Relaxed structures from a DFT study of these cases:
- off-center N on Al's site in IrAl (Pm-3m)
- off-center N on Ir's site in IrAl (Pm-3m)
- interstitial N in IrAl (Pm-3m)

They can include metastable forms and reference structures, such as a clean host or a free molecule. Learned potentials proposed many of the starting structures, and made any amorphous part.

A periodic cell (Al108Ir108N), relaxed in r2SCAN:
217
Lattice="8.9818 8.9818 8.9818 -8.9818 8.9818 -8.9818 -8.9818 -8.9818 8.9818" pbc="T T T"
Al -7.562 7.562 -7.485
N -8.982 8.98 -7.485
Ir -6.007 6.007 -5.986
Ir -8.982 6.015 -5.946
Ir -6.015 8.982 -5.946
Al -10.473 4.496 -4.484
Al -7.49 4.496 -4.484
Al -4.507 4.507 -4.502
Al -4.496 7.49 -4.484
Al -4.496 10.473 -4.484
Al -7.454 7.455 -4.389
Ir -11.975 2.993 -2.994
Ir -5.989 2.993 -2.994
Ir -5.977 5.977 -2.966
Ir -2.993 5.989 -2.994
Ir -2.993 11.975 -2.994
Ir -8.982 5.964 -2.946
Ir -5.964 8.982 -2.946
Al -10.486 4.475 -1.48
Al -7.478 4.475 -1.48
Al -4.475 4.475 -1.486
Al -4.475 7.478 -1.48
Al -4.475 10.486 -1.48
Al -7.48 7.48 -1.45
Ir -11.972 0 -0.001
Ir -8.982 0 0
Ir -5.992 0 -0.001
Ir -11.989 2.981 0.004
Ir -8.982 2.981 0.004
Ir -5.975 2.981 0.004
Ir -2.975 2.975 -0.002
Ir -8.982 5.967 0.017
Ir -5.975 5.975 0.011
Ir -2.981 5.975 0.004
Ir 0 5.992 -0.001
Ir -5.967 8.982 0.017
Ir -2.981 8.982 0.004
Ir 0 8.982 0
Ir -2.981 11.989 0.004
Ir 0 11.972 -0.001
Al -13.507 -1.466 1.497
Al -10.484 -1.489 1.497
Al -7.48 -1.489 1.497
Al -4.456 -1.466 1.497
Al -1.419 -1.42 1.497
Al -1.419 1.419 1.497
Al 1.419 1.419 1.497
Al -13.507 1.466 1.497
Al -10.484 1.489 1.497
Al -7.48 1.489 1.497
Al -4.456 1.466 1.497
Al -10.488 4.475 1.497
Al -7.476 4.475 1.497
Al -4.469 4.469 1.497
Al -1.466 4.456 1.497
Al 1.466 4.456 1.497
Al -7.479 7.479 1.497
Al -4.475 7.476 1.497
Al -1.489 7.479 1.497
Al 1.489 7.479 1.497
Al -4.475 10.488 1.497
Al -1.489 10.484 1.497
Al 1.489 10.484 1.497
Al -1.466 13.507 1.497
Al 1.466 13.507 1.497
Ir -11.989 -2.981 2.99
Ir -8.982 -2.981 2.99
Ir -5.975 -2.981 2.99
Ir -2.975 -2.975 2.996
Ir -11.972 0 2.995
Ir -8.982 0 2.994
Ir -5.992 0 2.995
Ir -2.967 0 3.035
Ir -11.989 2.981 2.99
Ir -8.982 2.981 2.99
Ir -5.975 2.981 2.99
Ir -2.975 2.975 2.996
Ir 0 2.967 3.035
Ir 2.975 2.975 2.996
Ir -8.982 5.967 2.977
Ir -5.975 5.975 2.983
Ir -2.981 5.975 2.99
Ir 0 5.992 2.995
Ir 2.981 5.975 2.99
Ir -5.967 8.982 2.977
Ir -2.981 8.982 2.99
Ir 0 8.982 2.994
Ir 2.981 8.982 2.99
Ir -2.981 11.989 2.99
Ir 0 11.972 2.995
Ir 2.981 11.989 2.99
Ir 0 0.001 3.47
Al -7.48 7.48 4.444
Al -10.486 -4.475 4.474
Al -7.478 -4.475 4.474
Al -4.475 -4.475 4.48
Al -10.481 -1.493 4.49
Al -7.482 -1.493 4.49
Al -4.486 -1.492 4.498
Al -10.481 1.493 4.49
Al -7.482 1.493 4.49
Al -4.486 1.492 4.498
Al -10.486 4.475 4.474
Al -7.478 4.475 4.474
Al -4.475 4.475 4.48
Al -1.492 4.486 4.498
Al 1.492 4.486 4.498
Al 4.475 4.475 4.48
Al -4.475 7.478 4.474
Al -1.493 7.482 4.49
Al 1.493 7.482 4.49
Al 4.475 7.478 4.474
Al -4.475 10.486 4.474
Al -1.493 10.481 4.49
Al 1.493 10.481 4.49
Al 4.475 10.486 4.474
Al -1.527 -1.527 4.593
Al -1.527 1.528 4.593
Al 1.527 1.528 4.593
Ir -8.982 5.964 5.939
Ir -5.964 8.982 5.939
Ir -8.982 -2.986 5.982
Ir -5.989 -2.993 5.988
Ir -3.004 -3.004 6.016
Ir -11.967 0 5.993
Ir -8.982 0 5.988
Ir -5.996 0 5.993
Ir -3.018 0 6.036
Ir -8.982 2.986 5.982
Ir -5.989 2.993 5.988
Ir -3.005 3.005 6.016
Ir 0 3.018 6.036
Ir 3.005 3.005 6.016
Ir -5.977 5.977 5.96
Ir -2.993 5.989 5.988
Ir 0 5.996 5.993
Ir 2.993 5.989 5.988
Ir -2.986 8.982 5.982
Ir 0 8.982 5.988
Ir 2.986 8.982 5.982
Ir 0 11.967 5.993
Ir 0 0 6.172
Al -7.454 7.455 7.383
Al -10.473 -4.496 7.478
Al -7.49 -4.496 7.478
Al -4.507 -4.507 7.496
Al -10.475 -1.499 7.486
Al -7.489 -1.499 7.486
Al -4.506 -1.504 7.501
Al -1.502 -1.502 7.532
Al -10.475 1.499 7.486
Al -7.489 1.499 7.486
Al -4.506 1.504 7.501
Al -1.502 1.502 7.532
Al 1.502 1.502 7.532
Al -10.473 4.496 7.478
Al -7.49 4.496 7.478
Al -4.507 4.507 7.496
Al -1.504 4.506 7.501
Al 1.504 4.506 7.501
Al 4.507 4.507 7.496
Al -4.496 7.49 7.478
Al -1.499 7.489 7.486
Al 1.499 7.489 7.486
Al 4.496 7.49 7.478
Al -4.496 10.473 7.478
Al -1.499 10.475 7.486
Al 1.499 10.475 7.486
Al 4.496 10.473 7.478
Ir -8.982 -6.015 8.941
Ir -8.982 6.015 8.94
Ir -6.015 8.982 8.94
Ir 6.015 8.982 8.94
Ir -6.007 -6.007 8.98
Ir -6.001 -3.007 8.986
Ir -3.006 -3.006 8.993
Ir -6.001 0 8.986
Ir -3.015 0 8.999
Ir 0 0 9.034
Ir -6.001 3.007 8.986
Ir -3.006 3.006 8.993
Ir 0 3.015 8.999
Ir 3.006 3.006 8.993
Ir -6.007 6.007 8.979
Ir -3.007 6.001 8.986
Ir 0 6.001 8.986
Ir 3.007 6.001 8.986
Ir 6.007 6.007 8.979
Al -4.513 -4.513 10.479
Al -4.507 -1.506 10.479
Al -1.503 -1.503 10.479
Al -4.507 1.506 10.479
Al -1.503 1.503 10.479
Al 1.503 1.503 10.479
Al -4.513 4.513 10.479
Al -1.506 4.507 10.479
Al 1.506 4.507 10.479
Al 4.513 4.513 10.479
Ir 0 0 11.924
Ir -3.006 -3.006 11.965
Ir -3.015 0 11.958
Ir -3.006 3.006 11.965
Ir 0 3.015 11.958
Ir 3.006 3.006 11.965
Al -1.502 -1.502 13.426
Al -1.502 1.502 13.426
Al 1.502 1.502 13.426
Ir 0 0 14.785
Ir -3.004 -3.004 14.942
Ir -3.018 0 14.921
Ir -3.005 3.005 14.942
Ir 0 3.018 14.921
Ir 3.005 3.005 14.942
Al -1.527 -1.527 16.365
Al -1.527 1.528 16.365
Al 1.527 1.528 16.365
Ir 0 0.001 17.488

A periodic cell (Al108Ir107N), relaxed in r2SCAN:
216
Lattice="8.9818 8.9818 8.9818 -8.9818 8.9818 -8.9818 -8.9818 -8.9818 8.9818" pbc="T T T"
Al -7.616 10.336 -7.616
Ir -5.995 8.975 -5.995
Ir -8.982 8.936 -5.921
Al -10.481 4.493 -4.494
Al -7.482 4.493 -4.494
Al -4.483 4.482 -4.483
Al -10.48 7.479 -4.485
Al -7.483 7.479 -4.485
Al -4.503 7.488 -4.503
Al -4.507 10.475 -4.507
Ir -11.98 2.989 -2.989
Ir -8.982 2.991 -2.993
Ir -5.984 2.989 -2.989
Ir -2.977 2.977 -2.977
Ir -11.979 5.983 -2.991
Ir -8.982 5.979 -2.988
Ir -5.985 5.983 -2.991
Ir -2.996 5.994 -2.996
Ir -8.982 8.98 -2.952
Ir -5.988 8.981 -2.994
Ir -2.998 8.985 -2.998
Ir -2.998 11.973 -2.998
Ir -2.988 14.97 -2.988
Al -13.49 1.49 -1.48
Al -10.477 1.494 -1.495
Al -7.486 1.494 -1.495
Al -4.474 1.49 -1.48
Al -10.482 4.487 -1.496
Al -7.482 4.487 -1.496
Al -4.476 4.476 -1.491
Al -1.51 4.522 -1.51
Al -10.479 7.482 -1.494
Al -7.485 7.482 -1.494
Al -4.494 7.487 -1.5
Al -1.497 7.503 -1.497
Al -4.495 10.481 -1.501
Al -1.498 10.484 -1.498
Al -1.495 13.474 -1.495
Al -1.424 16.521 -1.424
N 0 1.22 0
Ir -11.97 2.993 0
Ir -8.982 2.994 0
Ir -5.993 2.993 0
Ir -2.973 2.989 0
Ir 0 3.294 0
Ir -11.975 5.985 0
Ir -8.982 5.981 0
Ir -5.988 5.985 0
Ir -3.005 6.005 0
Ir 0 6.094 0
Ir -8.982 8.978 0
Ir -5.987 8.981 0
Ir -3.001 8.991 0
Ir 0 9.012 0
Ir -2.999 11.974 0
Ir 0 11.959 0
Ir 0 14.937 0
Ir -3 14.959 0
Al -1.366 1.354 1.366
Al -1.424 16.521 1.424
Al 1.424 16.521 1.424
Al -13.49 1.49 1.48
Al -10.477 1.494 1.495
Al -7.486 1.494 1.495
Al -4.474 1.49 1.48
Al -10.482 4.487 1.496
Al -7.482 4.487 1.496
Al -4.476 4.476 1.491
Al -1.51 4.522 1.51
Al 1.51 4.522 1.51
Al -10.479 7.482 1.494
Al -7.485 7.482 1.494
Al -4.494 7.487 1.5
Al -1.497 7.503 1.497
Al 1.497 7.503 1.497
Al -4.495 10.481 1.501
Al -1.498 10.484 1.498
Al 1.498 10.484 1.498
Al -1.495 13.474 1.495
Al 1.495 13.474 1.495
Ir -11.976 -0.001 2.993
Ir -8.982 -0.001 2.995
Ir -5.987 -0.001 2.993
Ir -2.987 -0.007 2.987
Ir -11.98 2.989 2.989
Ir -8.982 2.991 2.993
Ir -5.984 2.989 2.989
Ir -2.977 2.977 2.977
Ir 0 2.989 2.973
Ir 2.977 2.977 2.977
Ir -11.979 5.983 2.991
Ir -8.982 5.979 2.988
Ir -5.985 5.983 2.991
Ir -2.996 5.994 2.996
Ir 0 6.005 3.005
Ir 2.996 5.994 2.996
Ir -8.982 8.98 2.952
Ir -5.988 8.981 2.994
Ir -2.998 8.985 2.998
Ir 0 8.991 3.001
Ir 2.998 8.985 2.998
Ir -2.998 11.973 2.998
Ir 0 11.974 2.999
Ir 2.998 11.973 2.998
Ir -2.988 14.97 2.988
Ir 0 14.959 3
Ir 2.988 14.97 2.988
Al -10.473 -4.506 4.506
Al -7.491 -4.506 4.506
Al -4.499 -4.5 4.499
Al -10.482 -1.494 4.487
Al -7.482 -1.494 4.487
Al -4.479 -1.494 4.479
Al -10.483 1.499 4.487
Al -7.481 1.499 4.487
Al -4.475 1.493 4.475
Al -1.48 1.49 4.474
Al 1.48 1.49 4.474
Al -10.481 4.493 4.494
Al -7.482 4.493 4.494
Al -4.483 4.482 4.483
Al -1.491 4.476 4.476
Al 1.491 4.476 4.476
Al 4.483 4.482 4.483
Al -10.48 7.479 4.485
Al -7.483 7.479 4.485
Al -4.503 7.488 4.503
Al -1.5 7.487 4.494
Al 1.5 7.487 4.494
Al 4.503 7.488 4.503
Al -4.507 10.475 4.507
Al -1.501 10.481 4.495
Al 1.501 10.481 4.495
Al 4.507 10.475 4.507
Ir -8.982 8.936 5.921
Ir -8.982 -5.993 6.008
Ir -6.005 -6.005 6.005
Ir -8.982 -2.977 5.977
Ir -5.985 -2.987 5.985
Ir -8.982 0.009 5.98
Ir -5.984 0.004 5.984
Ir -2.993 -0.001 5.987
Ir -8.982 2.992 5.982
Ir -5.984 2.991 5.984
Ir -2.989 2.989 5.984
Ir 0 2.993 5.993
Ir 2.989 2.989 5.984
Ir -8.982 5.977 5.982
Ir -5.994 5.988 5.994
Ir -2.991 5.983 5.985
Ir 0 5.985 5.988
Ir 2.991 5.983 5.985
Ir -5.995 8.975 5.995
Ir -2.994 8.981 5.988
Ir 0 8.981 5.987
Ir 2.994 8.981 5.988
Ir 5.995 8.975 5.995
Al -7.472 -4.46 7.472
Al -4.506 -4.506 7.491
Al -7.484 -1.479 7.484
Al -4.487 -1.494 7.482
Al -7.483 1.502 7.483
Al -4.487 1.499 7.481
Al -1.495 1.494 7.486
Al 1.495 1.494 7.486
Al -7.486 4.492 7.486
Al -4.494 4.493 7.482
Al -1.496 4.487 7.482
Al 1.496 4.487 7.482
Al 4.494 4.493 7.482
Al -4.485 7.479 7.483
Al -1.494 7.482 7.485
Al 1.494 7.482 7.485
Al 4.485 7.479 7.483
Al -7.557 7.539 7.557
Al -7.616 10.336 7.616
Al 7.616 10.336 7.616
Ir -6.008 -5.993 8.982
Ir -5.977 -2.977 8.982
Ir -5.98 0.009 8.982
Ir -2.995 -0.001 8.982
Ir -5.982 2.992 8.982
Ir -2.993 2.991 8.982
Ir 0 2.994 8.982
Ir 2.993 2.991 8.982
Ir -5.982 5.977 8.982
Ir -2.988 5.979 8.982
Ir 0 5.981 8.982
Ir 2.988 5.979 8.982
Ir -5.921 8.936 8.982
Ir 5.921 8.936 8.982
Ir -2.952 8.98 8.982
Ir 0 8.978 8.982
Ir 2.952 8.98 8.982
Al -4.506 -4.506 10.473
Al -4.487 -1.494 10.482
Al -4.487 1.499 10.483
Al -1.495 1.494 10.477
Al 1.495 1.494 10.477
Al -4.494 4.493 10.481
Al -1.496 4.487 10.482
Al 1.496 4.487 10.482
Al 4.494 4.493 10.481
Al -4.485 7.479 10.48
Al -1.494 7.482 10.479
Al 1.494 7.482 10.479
Al 4.485 7.479 10.48
Ir -2.993 -0.001 11.976
Ir -2.989 2.989 11.98
Ir 0 2.993 11.97
Ir 2.989 2.989 11.98
Ir -2.991 5.983 11.979
Ir 0 5.985 11.975
Ir 2.991 5.983 11.979
Al -1.48 1.49 13.49
Al 1.48 1.49 13.49

A periodic cell (Al107Ir108N), relaxed in r2SCAN:
216
Lattice="8.9818 8.9818 8.9818 -8.9818 8.9818 -8.9818 -8.9818 -8.9818 8.9818" pbc="T T T"
Al -10.453 7.504 -7.485
Al -7.485 7.556 -7.485
Ir -11.969 5.993 -5.991
Ir -8.982 8.969 -5.967
Ir -5.987 8.969 -5.967
Al -10.475 4.495 -4.493
Al -7.485 4.491 -4.489
Al -4.494 4.495 -4.493
Al -10.458 7.499 -4.507
Al -7.485 7.485 -4.495
Al -4.511 7.499 -4.507
Al -4.511 10.474 -4.484
Al -7.485 10.406 -4.448
Ir -8.983 2.994 -2.99
Ir -5.987 2.994 -2.99
Ir -8.983 5.983 -2.99
Ir -5.986 5.983 -2.99
Ir -8.984 8.967 -2.961
Ir -5.986 8.967 -2.961
Ir -2.999 8.981 -2.994
Ir -2.994 11.974 -2.987
Ir -5.982 11.972 -2.934
Al -10.491 1.5 -1.493
Al -7.485 1.501 -1.492
Al -4.479 1.5 -1.493
Al -10.493 4.485 -1.494
Al -7.485 4.488 -1.494
Al -4.477 4.485 -1.494
Al -10.487 7.472 -1.49
Al -7.485 7.472 -1.485
Al -4.482 7.472 -1.49
Al -7.485 10.472 -1.475
Al -4.489 10.474 -1.484
Al -1.494 13.477 -1.495
Ir -11.978 0.009 0.004
Ir -8.983 0.007 0.003
Ir -5.986 0.007 0.003
Ir -2.992 0.009 0.004
Ir -11.999 2.989 0.002
Ir -8.988 2.993 0.001
Ir -5.982 2.993 0.001
Ir -2.97 2.989 0.002
Ir -8.988 5.977 0.004
Ir -5.981 5.977 0.004
Ir -2.978 5.977 0
Ir -8.986 8.97 0.011
Ir -5.984 8.97 0.011
Ir -2.99 8.979 0.002
Ir -5.985 11.975 0.018
Ir -2.989 11.976 0.003
Ir -2.987 14.975 0.003
Al -13.499 -1.478 1.497
Al -10.489 -1.487 1.497
Al -7.485 -1.489 1.497
Al -4.481 -1.487 1.497
Al -13.567 1.495 1.497
Al -10.498 1.504 1.497
Al -7.485 1.502 1.497
Al -4.471 1.504 1.497
Al -1.402 1.495 1.497
N 1.497 2.94 1.497
Al -10.501 4.478 1.497
Al -7.485 4.483 1.497
Al -4.469 4.478 1.497
Al -1.443 4.452 1.497
Al 1.497 4.739 1.497
Al -10.49 7.471 1.497
Al -7.485 7.472 1.497
Al -4.479 7.471 1.497
Al -1.491 7.483 1.497
Al 1.497 7.522 1.497
Al -7.485 10.472 1.497
Al -4.488 10.475 1.497
Al -1.494 10.48 1.497
Al 1.497 10.484 1.497
Al -1.49 13.476 1.497
Al 1.497 13.475 1.497
Ir -11.983 -2.989 2.991
Ir -8.985 -2.986 2.988
Ir -5.985 -2.986 2.988
Ir -11.978 0.009 2.99
Ir -8.983 0.007 2.991
Ir -5.986 0.007 2.991
Ir -2.992 0.009 2.99
Ir -11.999 2.989 2.992
Ir -8.988 2.993 2.993
Ir -5.982 2.993 2.993
Ir -2.97 2.989 2.992
Ir -8.988 5.977 2.99
Ir -5.981 5.977 2.99
Ir -2.978 5.977 2.994
Ir -0.004 6.006 3.014
Ir 2.998 6.006 3.014
Ir -8.986 8.97 2.983
Ir -5.984 8.97 2.983
Ir -2.99 8.979 2.992
Ir -0.001 8.991 3
Ir 2.995 8.991 3
Ir -5.985 11.975 2.976
Ir -2.989 11.976 2.991
Ir 0.001 11.973 2.996
Ir 2.993 11.973 2.996
Ir 0.006 14.958 2.991
Ir 2.988 14.958 2.991
Ir 0.066 2.944 3.123
Ir 2.928 2.944 3.123
Al -10.49 -1.488 4.481
Al -7.485 -1.49 4.482
Al -4.48 -1.488 4.481
Al -10.491 1.5 4.487
Al -7.485 1.501 4.486
Al -4.479 1.5 4.487
Al -1.477 1.493 4.498
Al -10.493 4.485 4.488
Al -7.485 4.488 4.488
Al -4.477 4.485 4.488
Al -1.47 4.467 4.493
Al 1.497 4.511 4.547
Al 4.464 4.467 4.493
Al -10.487 7.472 4.484
Al -7.485 7.472 4.479
Al -4.482 7.472 4.484
Al -1.502 7.49 4.502
Al 1.497 7.495 4.505
Al 4.496 7.49 4.502
Al -7.485 10.472 4.469
Al -4.489 10.474 4.478
Al -1.499 10.481 4.494
Al 1.497 10.483 4.497
Al 4.493 10.481 4.494
Ir -5.982 11.972 5.928
Ir -11.975 -2.995 5.984
Ir -8.986 -2.984 5.97
Ir -5.983 -2.984 5.97
Ir -2.995 -2.995 5.984
Ir -8.984 0.006 5.981
Ir -5.985 0.006 5.981
Ir -2.989 -0.001 5.988
Ir -8.983 2.994 5.983
Ir -5.987 2.994 5.983
Ir -2.994 2.993 5.995
Ir -0.006 2.99 6.048
Ir -8.983 5.983 5.984
Ir -5.986 5.983 5.984
Ir -2.993 5.987 5.992
Ir -0.005 5.997 6.006
Ir 2.999 5.997 6.006
Ir 5.987 5.987 5.992
Ir -8.984 8.967 5.954
Ir -5.986 8.967 5.954
Ir -2.999 8.981 5.988
Ir -0.002 8.988 5.995
Ir 2.996 8.988 5.995
Ir -2.994 11.974 5.981
Al -7.485 -4.471 7.429
Al -7.485 10.406 7.442
Al -10.452 -4.515 7.483
Al -4.518 -4.515 7.483
Al -10.484 -1.492 7.474
Al -7.485 -1.486 7.471
Al -4.485 -1.492 7.474
Al -10.481 1.499 7.481
Al -7.485 1.501 7.479
Al -4.489 1.499 7.481
Al -1.499 1.492 7.497
Al -7.485 4.491 7.483
Al -4.494 4.495 7.487
Al -1.501 4.494 7.496
Al 1.497 4.492 7.504
Al 4.495 4.494 7.496
Al -10.458 7.499 7.501
Al -7.485 7.485 7.489
Al -4.511 7.499 7.501
Al -1.508 7.494 7.495
Al 1.497 7.492 7.494
Al 4.502 7.494 7.495
Al -4.511 10.474 7.478
Ir -8.916 -6.038 8.853
Ir -6.054 -6.038 8.853
Ir -8.986 -2.976 8.962
Ir -5.984 -2.976 8.962
Ir -3.01 -3.005 8.982
Ir -8.983 0.01 8.976
Ir -5.986 0.01 8.976
Ir -2.997 -0.003 8.984
Ir -8.981 2.991 8.979
Ir -5.989 2.991 8.979
Ir -2.999 2.994 8.985
Ir -0.003 2.993 9
Ir -8.975 5.976 8.985
Ir -5.994 5.976 8.985
Ir -3.001 5.993 8.985
Ir -0.003 5.995 8.988
Ir 2.997 5.995 8.988
Ir -8.982 8.969 8.961
Ir -5.987 8.969 8.961
Al -4.544 -4.53 10.479
Al -4.497 -1.499 10.479
Al -4.494 1.498 10.479
Al -1.5 1.494 10.479
Al -4.497 4.494 10.479
Al -1.503 4.496 10.479
Al 1.497 4.496 10.479
Al 4.497 4.496 10.479
Ir -3.01 -3.005 11.976
Ir -2.997 -0.003 11.974
Ir -2.999 2.994 11.972
Ir -0.003 2.993 11.958
Al -1.499 1.492 13.46
Al -1.501 4.494 13.461
Al 1.497 4.492 13.454
Al 4.495 4.494 13.461
Ir -0.006 2.99 14.91
Ir -2.989 -0.001 14.969
Ir -2.994 2.993 14.962
Al -1.477 1.493 16.46
